Relaxed point defects in HfZrO4 (P-1)

Each is one defect in a periodic cell, named by the atoms that it adds and removes. Nearby atoms may have rearranged, and its site needn't be the most stable one. Unless it was free, the lattice is the bulk crystal's, which may come from another functional.

W in place of one Zr atom (Hf12O48WZr11, charge -2), loosely relaxed in HSE06:
72
Lattice="-6.0074 5.1989 -5.2187 -6.0429 -5.2098 -5.2148 -3.3508 0.0227 10.4947" pbc="T T T"
O -8.606 -0.883 -7.002
W -10.46 0.205 -6.795
Hf -7.404 -2.362 -6.302
Hf -7.412 2.799 -6.274
O -9.086 1.748 -6.01
O -10.828 -1.34 -5.225
O -6.25 -3.932 -5.142
O -11.435 1.308 -5.053
O -6.243 1.264 -5.093
O -8.081 -1.765 -4.385
O -8.094 3.468 -4.419
Hf -9.773 2.348 -4.158
Hf -9.826 -2.819 -4.097
Zr -12.013 -0.212 -3.683
Zr -6.908 -0.234 -3.669
Zr -6.812 4.99 -3.624
O -8.614 0.871 -3.368
O -10.454 -1.355 -2.656
O -5.304 -1.336 -2.723
O -5.257 3.748 -2.691
O -6.028 -3.767 -2.589
O -5.807 1.33 -2.47
O -10.919 1.335 -2.44
O -12.788 -0.895 -1.783
O -7.625 -0.894 -1.771
O -2.503 -0.863 -1.818
O -7.697 4.261 -1.837
Zr -14.512 0.231 -1.472
Zr -9.326 0.236 -1.452
Zr -4.238 0.228 -1.5
Hf -6.425 -2.427 -1.065
Hf -6.367 2.92 -1.044
O -8.187 -3.487 -0.754
O -3.036 1.725 -0.785
O -8.14 1.742 -0.743
O -10.043 -1.259 -0.058
O -4.901 -1.271 -0.104
O -5.351 1.271 0.148
O -10.49 1.297 0.183
O -12.373 -1.705 0.834
O -7.248 -1.697 0.821
O -7.216 3.542 0.802
Hf -8.943 -2.805 1.118
Hf -8.909 2.405 1.108
Zr -6.024 -0.228 1.535
Zr -11.224 -0.193 1.63
O -2.633 0.843 1.806
O -7.748 -4.283 1.86
O -12.966 0.897 1.888
O -7.737 0.92 1.859
O -4.482 -1.364 2.501
O -9.618 -1.325 2.547
O -9.559 3.88 2.514
O -10.072 -3.821 2.766
O -10.056 1.377 2.787
O -4.932 1.366 2.764
O -6.778 -0.893 3.445
Zr -8.481 0.25 3.747
Zr -3.33 0.224 3.692
Hf -5.576 -2.38 4.166
Hf -5.554 2.847 4.182
O -7.269 -3.482 4.483
O -7.261 1.725 4.472
O -4.022 -1.264 5.121
O -9.146 -1.25 5.152
O -9.105 3.943 5.163
O -4.467 1.297 5.379
O -6.336 -1.708 6.053
Hf -8.071 -2.793 6.35
Hf -8.041 2.392 6.355
Zr -5.136 -0.204 6.777
O -6.845 0.91 7.081

F in place of one O atom (FHf12O47Zr12, charge -1), loosely relaxed in r2SCAN:
72
Lattice="-6.0074 5.1989 -5.2187 -6.0429 -5.2098 -5.2148 -3.3508 0.0227 10.4947" pbc="T T T"
O -8.546 -0.883 -7.022
Zr -10.261 0.243 -6.729
Hf -7.386 -2.396 -6.299
Hf -7.339 2.816 -6.276
O -8.992 1.654 -5.935
O -10.937 -1.265 -5.324
O -6.302 -3.926 -5.119
O -11.391 1.29 -5.101
O -6.24 1.29 -5.109
O -8.154 -1.736 -4.425
O -8.105 3.456 -4.386
Hf -9.859 -2.813 -4.125
Hf -9.833 2.384 -4.106
Zr -12.061 -0.207 -3.679
Zr -6.958 -0.239 -3.694
O -8.688 0.925 -3.333
O -10.489 -1.351 -2.706
O -5.328 3.832 -2.718
O -5.897 -3.866 -2.51
O -5.821 1.347 -2.485
O -11.015 1.365 -2.464
F -4.231 -2.002 -2.274
O -7.713 -0.889 -1.753
O -7.627 4.332 -1.775
O -12.783 -0.858 -1.739
O -2.303 -0.703 -1.684
Zr -14.521 0.241 -1.464
Zr -9.382 0.246 -1.478
Zr -4.215 0.164 -1.515
Hf -6.487 -2.363 -1.125
Hf -6.444 2.81 -1.076
O -8.21 -3.446 -0.793
O -8.172 1.747 -0.764
O -3.098 1.788 -0.841
O -10.06 -1.271 -0.066
O -4.938 -1.253 -0.073
O -5.377 1.286 0.135
O -10.508 1.295 0.155
O -7.245 -1.714 0.825
O -7.198 3.47 0.835
O -12.35 -1.772 0.879
Hf -8.947 -2.788 1.114
Hf -8.926 2.402 1.119
Zr -6.043 -0.214 1.537
Zr -0.895 -0.212 1.518
Zr -11.184 -0.209 1.564
O -7.789 -4.316 1.823
O -12.932 0.843 1.822
O -7.768 0.897 1.841
O -2.651 0.87 1.782
O -4.457 -1.345 2.527
O -9.52 3.856 2.524
O -9.58 -1.326 2.553
O -10.073 -3.798 2.755
O -10.083 1.379 2.774
O -4.942 1.37 2.758
O -6.77 -0.864 3.458
Zr -3.343 0.235 3.722
Zr -8.494 0.246 3.756
Hf -5.596 -2.364 4.175
Hf -5.574 2.833 4.17
O -7.325 -3.437 4.465
O -7.281 1.752 4.459
O -3.994 -1.263 5.133
O -9.136 -1.251 5.196
O -9.106 3.941 5.174
O -4.476 1.286 5.371
O -6.309 -1.71 6.049
Hf -8.079 -2.763 6.369
Hf -8.042 2.381 6.376
Zr -5.112 -0.202 6.786
O -6.903 0.805 7.045

F in place of one O atom (FHf12O47Zr12, charge -3), loosely relaxed in r2SCAN:
72
Lattice="-6.0074 5.1989 -5.2187 -6.0429 -5.2098 -5.2148 -3.3508 0.0227 10.4947" pbc="T T T"
O -8.529 -0.858 -7.045
Zr -10.248 0.245 -6.723
Hf -7.412 -2.382 -6.285
Hf -7.329 2.806 -6.269
O -8.952 1.632 -5.907
O -10.957 -1.268 -5.331
O -6.341 -3.926 -5.119
O -11.368 1.282 -5.097
O -6.217 1.291 -5.127
O -8.195 -1.719 -4.457
O -8.091 3.446 -4.378
Hf -9.835 -2.812 -4.166
Hf -4.792 -2.758 -4.083
Hf -9.815 2.366 -4.093
Zr -12.054 -0.203 -3.682
Zr -6.834 -0.298 -3.585
O -8.692 0.892 -3.334
O -10.493 -1.356 -2.714
O -5.296 3.846 -2.721
O -5.885 -3.968 -2.484
O -11.038 1.381 -2.46
O -5.894 1.434 -2.52
F -4.259 -2.111 -2.19
O -7.634 4.321 -1.777
O -7.705 -0.87 -1.719
O -12.78 -0.846 -1.739
O -2.317 -0.73 -1.695
Zr -4.269 0.122 -1.536
Zr -9.374 0.246 -1.504
Zr -14.533 0.259 -1.463
Hf -6.435 -2.357 -1.21
Hf -6.438 2.812 -1.083
O -3.121 1.833 -0.881
O -8.192 -3.442 -0.809
O -8.166 1.748 -0.747
O -10.063 -1.271 -0.081
O -4.919 -1.278 -0.04
O -5.397 1.271 0.127
O -10.513 1.304 0.152
O -7.254 -1.691 0.821
O -7.213 3.491 0.844
O -12.349 -1.769 0.868
Hf -8.935 -2.773 1.097
Hf -8.924 2.399 1.121
Zr -6.037 -0.225 1.531
Zr -0.883 -0.219 1.52
Zr -11.196 -0.203 1.554
O -7.789 -4.305 1.817
O -12.927 0.852 1.822
O -7.758 0.913 1.85
O -2.649 0.861 1.773
O -9.577 -1.314 2.531
O -4.449 -1.349 2.542
O -9.494 3.854 2.539
O -10.077 -3.784 2.749
O -10.087 1.384 2.761
O -4.937 1.368 2.757
O -6.769 -0.862 3.46
Zr -3.339 0.248 3.721
Zr -8.509 0.246 3.766
Hf -5.619 -2.359 4.197
Hf -5.573 2.833 4.161
O -7.348 -3.429 4.464
O -7.263 1.749 4.458
O -4.006 -1.256 5.141
O -9.121 -1.25 5.167
O -9.099 3.948 5.178
O -4.468 1.294 5.361
O -6.344 -1.695 6.07
Hf -8.046 2.376 6.382
Zr -5.118 -0.197 6.804
O -6.899 0.819 7.041

F in place of one O atom (FHf12O47Zr12, charge -2, atomic moments summing to 0.7 μB), loosely relaxed in r2SCAN:
72
Lattice="-6.0074 5.1989 -5.2187 -6.0429 -5.2098 -5.2148 -3.3508 0.0227 10.4947" pbc="T T T"
O -8.533 -0.87 -7.035
Zr -10.248 0.244 -6.725
Hf -7.402 -2.39 -6.287
Hf -7.328 2.809 -6.268
O -8.965 1.638 -5.915
O -10.943 -1.263 -5.325
O -6.315 -3.927 -5.115
O -11.373 1.286 -5.094
O -6.221 1.287 -5.117
O -8.173 -1.726 -4.443
O -8.09 3.448 -4.378
Hf -9.839 -2.814 -4.151
Hf -4.757 -2.772 -4.103
Hf -9.813 2.368 -4.093
Zr -12.053 -0.206 -3.676
Zr -6.865 -0.28 -3.617
O -8.679 0.9 -3.33
O -10.488 -1.356 -2.708
O -5.306 3.845 -2.719
O -5.887 -3.923 -2.49
O -11.019 1.369 -2.457
O -5.855 1.41 -2.499
F -4.239 -2.071 -2.223
O -7.628 4.326 -1.773
O -12.776 -0.851 -1.734
O -7.702 -0.882 -1.723
O -2.309 -0.722 -1.69
Zr -4.251 0.128 -1.533
Zr -14.521 0.249 -1.461
Zr -9.368 0.247 -1.488
Hf -6.454 -2.365 -1.158
Hf -6.433 2.816 -1.076
O -3.109 1.81 -0.864
O -8.196 -3.447 -0.797
O -8.165 1.751 -0.752
O -10.055 -1.272 -0.071
O -4.925 -1.271 -0.049
O -5.386 1.277 0.133
O -10.505 1.299 0.156
O -7.242 -1.708 0.826
O -7.201 3.48 0.846
O -12.344 -1.77 0.875
Hf -8.936 -2.781 1.109
Hf -8.918 2.4 1.124
Zr -6.033 -0.219 1.537
Zr -0.885 -0.217 1.521
Zr -11.185 -0.205 1.56
O -7.783 -4.31 1.825
O -12.925 0.848 1.823
O -7.759 0.9 1.846
O -2.645 0.865 1.78
O -4.447 -1.351 2.539
O -9.574 -1.321 2.544
O -9.504 3.856 2.534
O -10.07 -3.794 2.756
O -10.081 1.382 2.77
O -4.934 1.366 2.76
O -6.763 -0.863 3.463
Zr -3.337 0.241 3.724
Zr -8.496 0.245 3.763
Hf -5.602 -2.364 4.189
Hf -5.568 2.831 4.166
O -7.333 -3.432 4.469
O -7.269 1.752 4.457
O -3.996 -1.26 5.142
O -9.12 -1.252 5.181
O -9.098 3.945 5.178
O -4.467 1.29 5.369
O -6.321 -1.706 6.064
Hf -8.039 2.381 6.38
Zr -5.114 -0.198 6.799
O -6.895 0.814 7.04

F in place of one O atom (FHf24O95Zr24, charge +1), relaxed in r2SCAN:
144
Lattice="4.2067 -10.422 -5.2536 -4.2777 -10.3953 5.2615 -6.9166 -0.0148 -10.4539" pbc="T T T"
Zr -3.606 -10.656 -14.188
O -2.401 -9.065 -12.999
O -4.304 -11.292 -12.262
O -4.313 -6.094 -12.26
Zr -0.949 -10.255 -11.928
Hf -3.167 -12.825 -11.552
Hf -3.139 -7.607 -11.562
O -4.882 -13.885 -11.27
O -4.845 -8.69 -11.27
O -6.738 -16.908 -10.564
O -6.718 -11.702 -10.567
O -1.59 -11.709 -10.571
O -6.7 -6.494 -10.567
O -6.684 -1.286 -10.568
O -2.054 -9.16 -10.351
O -3.908 -12.169 -9.652
O -3.887 -6.958 -9.665
O -3.935 -17.398 -9.626
Hf -5.722 -18.34 -9.415
Hf -5.635 -13.233 -9.364
Hf -5.61 -8.026 -9.368
Hf -0.482 -8.034 -9.392
Hf -5.586 -2.819 -9.369
Zr -2.733 -15.852 -8.937
Zr -7.895 -15.819 -8.92
Zr -7.849 -10.641 -8.929
Zr -2.724 -10.649 -8.926
Zr -7.825 -5.437 -8.928
Zr -2.696 -5.441 -8.949
O -4.468 -14.758 -8.666
O 0.681 -9.552 -8.692
O -4.446 -9.542 -8.658
O -4.419 -4.327 -8.658
O -6.304 -16.949 -7.957
O -1.131 -11.787 -7.966
O -6.245 -6.565 -7.95
O -1.113 -6.577 -7.977
O -6.197 -1.342 -7.952
O -6.262 -11.769 -7.946
O -6.771 -14.254 -7.717
O -1.635 -14.281 -7.733
O -6.751 -9.056 -7.713
O -1.62 -9.066 -7.736
O -6.728 -3.844 -7.717
O -3.458 -16.501 -7.023
O -8.573 -11.294 -7.013
O -3.434 -11.297 -7.017
O 1.695 -11.297 -7.05
O -8.556 -6.092 -6.997
O -3.419 -6.087 -7.027
Zr -0.036 -10.2 -6.762
Zr -5.185 -15.395 -6.74
Zr -5.16 -10.19 -6.747
Zr -5.149 -4.993 -6.741
Hf -2.288 -18.018 -6.319
Hf -7.401 -12.8 -6.303
Hf -2.257 -12.813 -6.317
Hf -7.387 -7.607 -6.298
Hf -2.249 -7.602 -6.321
O -4.019 -19.099 -6.065
O 1.157 -8.679 -6.055
O -9.112 -13.871 -5.996
O -3.977 -13.891 -6.031
O -9.102 -8.692 -5.974
O -3.976 -8.67 -6.032
O -3.958 -3.467 -6.032
O -0.679 -6.49 -5.351
O -5.849 -16.903 -5.339
O -0.715 -16.904 -5.348
O -5.802 -11.709 -5.327
O -0.692 -11.697 -5.349
O -5.83 -6.498 -5.327
O -6.306 -14.339 -5.098
O -1.171 -14.345 -5.117
O -6.293 -9.158 -5.095
O -1.159 -9.137 -5.118
O -6.274 -3.931 -5.099
O -1.148 -3.927 -5.122
O -3.039 -17.371 -4.425
O -3.007 -12.164 -4.415
O 2.12 -12.154 -4.436
O -8.15 -12.098 -4.406
O -3.002 -6.949 -4.42
O 2.134 -6.947 -4.446
O -2.997 -1.735 -4.435
Hf -4.712 -13.259 -4.136
Hf 0.395 -13.229 -4.15
Hf -4.715 -8.02 -4.131
Hf 0.411 -8.025 -4.149
Hf -4.701 -2.834 -4.121
Zr -1.835 -15.849 -3.713
Zr -6.83 -10.693 -3.704
Zr -1.819 -10.636 -3.709
Zr -1.801 -5.432 -3.709
F -8.647 -9.515 -3.45
O -3.568 -14.76 -3.425
O 1.57 -14.739 -3.437
O -3.559 -9.542 -3.424
O 1.599 -9.526 -3.439
O -3.533 -4.335 -3.423
O -0.254 -16.972 -2.73
O -5.348 -11.782 -2.719
O -0.231 -11.767 -2.733
O -5.357 -6.574 -2.711
O -0.214 -6.561 -2.733
O -0.765 -19.462 -2.499
O -5.874 -14.255 -2.477
O -0.744 -14.258 -2.503
O -5.869 -9.071 -2.483
O -0.717 -9.054 -2.499
O -0.711 -3.848 -2.498
O -2.565 -16.49 -1.792
O -7.681 -11.266 -1.81
O -2.539 -11.281 -1.788
O -2.523 -6.082 -1.79
Zr -4.295 -15.388 -1.498
Zr 0.841 -15.381 -1.536
Zr -4.256 -10.175 -1.489
Zr 0.863 -10.189 -1.523
Zr -4.252 -4.985 -1.501
Zr 0.873 -4.976 -1.516
Hf -1.416 -18.007 -1.093
Hf -6.519 -12.796 -1.057
Hf -1.376 -12.796 -1.083
Hf -1.35 -7.59 -1.083
Hf -1.341 -2.386 -1.087
O -3.097 -13.872 -0.793
O -3.07 -8.664 -0.791
O -3.058 -3.462 -0.794
O -4.948 -11.68 -0.099
O -0.315 -19.528 0.119
O -0.284 -14.336 0.114
O -5.398 -9.122 0.135
O -0.255 -9.125 0.116
O -0.241 -3.917 0.121
O -2.131 -12.14 0.813
O -2.106 -6.934 0.817
Hf -3.855 -13.207 1.103
Hf -3.828 -8.01 1.106
Zr -6.068 -10.62 1.547
O -2.688 -14.715 1.825
O -2.655 -9.516 1.82
O -4.482 -11.752 2.521
Zr -3.387 -10.178 3.728

F in place of one O atom (FHf12O47Zr12, charge +1), loosely relaxed in HSE06:
72
Lattice="-6.0074 5.1989 -5.2187 -6.0429 -5.2098 -5.2148 -3.3508 0.0227 10.4947" pbc="T T T"
O -8.545 -0.868 -7.061
Zr -10.29 0.171 -6.65
Hf -7.398 -2.402 -6.308
Hf -7.357 2.807 -6.301
O -9.079 1.715 -6.039
O -10.934 -1.281 -5.299
O -6.29 -3.921 -5.099
O -11.388 1.262 -5.074
O -6.242 1.276 -5.103
O -8.126 -1.719 -4.427
O -8.104 3.462 -4.419
Hf -9.83 -2.827 -4.1
Hf -9.828 2.398 -4.122
Zr -6.946 -0.195 -3.689
Zr -12.063 -0.229 -3.644
O -8.657 0.89 -3.399
O -10.476 -1.357 -2.688
O -5.363 -1.323 -2.733
O -5.295 3.877 -2.715
O -5.729 -3.844 -2.503
O -10.954 1.357 -2.451
O -5.819 1.374 -2.482
O -12.786 -0.886 -1.754
O -7.654 -0.881 -1.788
O -2.519 -0.878 -1.799
O -7.618 4.321 -1.793
Zr -14.512 0.221 -1.462
Zr -9.37 0.226 -1.492
Zr -4.24 0.226 -1.512
Hf -6.472 -2.382 -1.071
Hf -6.47 2.808 -1.056
O -8.167 -3.492 -0.766
O -8.182 1.738 -0.766
O -3.056 1.747 -0.792
O -10.012 -1.288 -0.071
O -4.908 -1.281 -0.111
O -5.358 1.279 0.143
O -10.495 1.258 0.168
O -12.35 -1.683 0.848
O -7.215 -1.736 0.818
O -7.211 3.476 0.827
Hf -8.915 -2.842 1.114
Hf -8.925 2.402 1.124
Zr -6.032 -0.219 1.546
Zr -0.902 -0.225 1.523
Zr -11.04 -0.275 1.551
F -12.848 0.912 1.816
O -7.755 0.888 1.85
O -2.602 0.895 1.827
O -7.763 -4.321 1.863
O -9.565 -1.36 2.534
O -4.454 -1.346 2.512
O -9.574 3.852 2.541
O -10.078 -3.844 2.781
O -10.068 1.348 2.774
O -4.917 1.355 2.762
O -6.76 -0.882 3.464
Zr -3.345 0.219 3.727
Zr -8.455 0.258 3.752
Hf -5.591 -2.39 4.179
Hf -5.556 2.825 4.173
O -7.305 -3.479 4.509
O -7.268 1.751 4.481
O -4.032 -1.281 5.141
O -9.151 -1.264 5.155
O -9.133 3.949 5.167
O -4.455 1.282 5.374
O -6.348 -1.743 6.089
Hf -8.13 -2.694 6.307
Hf -8.026 2.418 6.362
Zr -5.143 -0.206 6.793
O -6.858 0.909 7.078

F in place of one O atom (FHf12O47Zr12, atomic moments summing to 0.7 μB), relaxed in HSE06:
72
Lattice="-6.0074 5.1989 -5.2187 -6.0429 -5.2098 -5.2148 -3.3508 0.0227 10.4947" pbc="T T T"
O -8.527 -0.864 -7.034
Zr -10.288 0.171 -6.661
Hf -7.38 -2.397 -6.313
Hf -7.35 2.806 -6.312
O -9.081 1.717 -6.046
O -10.933 -1.28 -5.307
O -6.286 -3.923 -5.097
O -11.386 1.261 -5.08
O -6.259 1.272 -5.107
O -8.125 -1.721 -4.42
O -8.104 3.463 -4.418
Hf -9.828 -2.822 -4.101
Hf -9.825 2.395 -4.126
Zr -12.074 -0.223 -3.653
Zr -6.943 -0.196 -3.683
O -8.66 0.891 -3.401
O -10.487 -1.35 -2.702
O -5.361 -1.329 -2.716
O -5.293 3.875 -2.722
O -5.741 -3.842 -2.499
O -10.966 1.36 -2.467
O -5.82 1.367 -2.476
O -12.792 -0.875 -1.766
O -7.655 -0.88 -1.785
O -2.518 -0.877 -1.795
O -7.615 4.321 -1.794
Zr -14.514 0.232 -1.466
Zr -9.384 0.227 -1.485
Zr -4.238 0.228 -1.509
Hf -6.482 -2.38 -1.06
Hf -6.468 2.805 -1.06
O -8.17 -3.494 -0.763
O -8.166 1.734 -0.77
O -3.052 1.748 -0.793
O -9.994 -1.297 -0.102
O -4.908 -1.279 -0.106
O -10.482 1.274 0.132
O -5.353 1.281 0.147
O -12.384 -1.712 0.811
O -7.219 -1.731 0.82
O -7.212 3.475 0.823
Hf -8.955 -2.814 1.129
Hf -8.936 2.393 1.117
Zr -0.896 -0.23 1.523
Zr -11.014 -0.3 1.587
Zr -6.033 -0.224 1.561
F -12.884 0.881 1.805
O -7.755 0.883 1.834
O -2.597 0.896 1.825
O -7.777 -4.313 1.858
O -4.433 -1.353 2.511
O -9.571 3.868 2.533
O -9.432 -1.382 2.624
O -10.095 -3.861 2.784
O -10.065 1.392 2.761
O -4.906 1.359 2.76
O -6.721 -0.857 3.479
Zr -8.488 0.244 3.731
Zr -3.345 0.228 3.732
Hf -5.582 -2.393 4.182
Hf -5.576 2.828 4.18
O -7.308 -3.466 4.504
O -7.275 1.746 4.464
O -4.027 -1.271 5.14
O -9.148 -1.266 5.194
O -9.146 3.949 5.153
O -4.466 1.282 5.374
O -6.336 -1.761 6.104
Hf -8.124 -2.7 6.317
Hf -8.01 2.416 6.337
Zr -5.143 -0.205 6.789
O -6.871 0.888 7.075
